Relaxed crystal structures

Ti2AsH (Cmcm), relaxed in r2SCAN:
{"group": "Cmcm", "cell": {"a": 3.422, "b": 11.382, "c": 5.257}, "sites": [["Ti", "4a", 0, 0, 0], ["Ti", "4c", 0, 0.2994, 0.25], ["As", "4c", 0, 0.6311, 0.25], ["H", "4c", 0, 0.883, 0.25]]}

Ti2IrBe (Fm-3m), relaxed in r2SCAN:
{"group": "Fm-3m", "cell": {"a": 6.093}, "sites": [["Ti", "8c", 0.25, 0.25, 0.25], ["Be", "4a", 0, 0, 0], ["Ir", "4b", 0.5, 0.5, 0.5]]}

Ti2IrBe (F-43m), relaxed in r2SCAN:
{"group": "F-43m", "cell": {"a": 6.019}, "sites": [["Ti", "4a", 0, 0, 0], ["Ti", "4c", 0.25, 0.25, 0.25], ["Ir", "4b", 0.5, 0.5, 0.5], ["Be", "4d", 0.75, 0.75, 0.75]]}

Ti2GaAl (P4/mmm), relaxed in r2SCAN:
{"group": "P4/mmm", "cell": {"a": 2.807, "c": 8.023}, "sites": [["Ti", "2h", 0.5, 0.5, 0.2552], ["Al", "1a", 0, 0, 0], ["Ga", "1b", 0, 0, 0.5]]}

Ti2BeAl (P4/mmm), relaxed in r2SCAN:
{"group": "P4/mmm", "cell": {"a": 2.762, "c": 7.675}, "sites": [["Ti", "2h", 0.5, 0.5, 0.2768], ["Al", "1a", 0, 0, 0], ["Be", "1b", 0, 0, 0.5]]}

Ti2ZnAl (P4/mmm), relaxed in PBEsol:
{"group": "P4/mmm", "cell": {"a": 2.784, "c": 7.88}, "sites": [["Ti", "2h", 0.5, 0.5, 0.2537], ["Al", "1a", 0, 0, 0], ["Zn", "1b", 0, 0, 0.5]]}

Ti2ReAl (Fm-3m), relaxed in PBEsol:
{"group": "Fm-3m", "cell": {"a": 6.227}, "sites": [["Ti", "8c", 0.25, 0.25, 0.25], ["Al", "4a", 0, 0, 0], ["Re", "4b", 0.5, 0.5, 0.5]]}

Ti2ReAl (Pmma), relaxed in r2SCAN:
{"group": "Pmma", "cell": {"a": 4.398, "b": 3.218, "c": 8.764}, "sites": [["Ti", "2f", 0.25, 0.5, 0.8736], ["Ti", "2f", 0.25, 0.5, 0.3873], ["Al", "2e", 0.25, 0, 0.1391], ["Re", "2e", 0.25, 0, 0.6362]]}

Ti2ReBe (Pmma), relaxed in PBEsol:
{"group": "Pmma", "cell": {"a": 4.203, "b": 3.123, "c": 8.417}, "sites": [["Ti", "2f", 0.25, 0.5, 0.883], ["Ti", "2f", 0.25, 0.5, 0.3761], ["Be", "2e", 0.25, 0, 0.1402], ["Re", "2e", 0.25, 0, 0.6387]]}

Ti2MoAl (Pmma), relaxed in r2SCAN:
{"group": "Pmma", "cell": {"a": 4.5, "b": 3.26, "c": 8.776}, "sites": [["Ti", "2f", 0.25, 0.5, 0.8696], ["Ti", "2f", 0.25, 0.5, 0.3929], ["Al", "2e", 0.25, 0, 0.139], ["Mo", "2e", 0.25, 0, 0.6366]]}

Ti2RuAl (Pmma), relaxed in PBEsol:
{"group": "Pmma", "cell": {"a": 4.362, "b": 3.15, "c": 8.623}, "sites": [["Ti", "2f", 0.25, 0.5, 0.8756], ["Ti", "2f", 0.25, 0.5, 0.3878], ["Al", "2e", 0.25, 0, 0.1356], ["Ru", "2e", 0.25, 0, 0.6301]]}

Ti2OsAl (Pmma), relaxed in r2SCAN:
{"group": "Pmma", "cell": {"a": 4.381, "b": 3.174, "c": 8.714}, "sites": [["Ti", "2f", 0.25, 0.5, 0.8784], ["Ti", "2f", 0.25, 0.5, 0.3848], ["Al", "2e", 0.25, 0, 0.1358], ["Os", "2e", 0.25, 0, 0.6303]]}

Ti2MnAl (Pmma), relaxed in r2SCAN:
{"group": "Pmma", "cell": {"a": 4.392, "b": 3.098, "c": 8.534}, "sites": [["Ti", "2f", 0.25, 0.5, 0.8582], ["Ti", "2f", 0.25, 0.5, 0.3933], ["Al", "2e", 0.25, 0, 0.1318], ["Mn", "2e", 0.25, 0, 0.6315]]}

Ti2TcAl (Pmma), relaxed in PBEsol:
{"group": "Pmma", "cell": {"a": 4.372, "b": 3.175, "c": 8.689}, "sites": [["Ti", "2f", 0.25, 0.5, 0.8714], ["Ti", "2f", 0.25, 0.5, 0.3893], ["Al", "2e", 0.25, 0, 0.1372], ["Tc", "2e", 0.25, 0, 0.6353]]}

Ti2TcAl (Pmma), relaxed in r2SCAN:
{"group": "Pmma", "cell": {"a": 4.406, "b": 3.2, "c": 8.757}, "sites": [["Ti", "2f", 0.25, 0.5, 0.8719], ["Ti", "2f", 0.25, 0.5, 0.3887], ["Al", "2e", 0.25, 0, 0.1377], ["Tc", "2e", 0.25, 0, 0.6356]]}

Ti2TcAl (P4/mmm), relaxed in r2SCAN:
{"group": "P4/mmm", "cell": {"a": 3.179, "c": 6.124}, "sites": [["Ti", "2g", 0, 0, 0.234], ["Tc", "1c", 0.5, 0.5, 0], ["Al", "1d", 0.5, 0.5, 0.5]]}

Ti2TcAl (Cmcm), relaxed in r2SCAN:
{"group": "Cmcm", "cell": {"a": 6.196, "b": 9.001, "c": 4.417}, "sites": [["Ti", "8g", 0.2432, 0.1155, 0.25], ["Tc", "4c", 0, 0.8673, 0.25], ["Al", "4c", 0, 0.3599, 0.25]]}
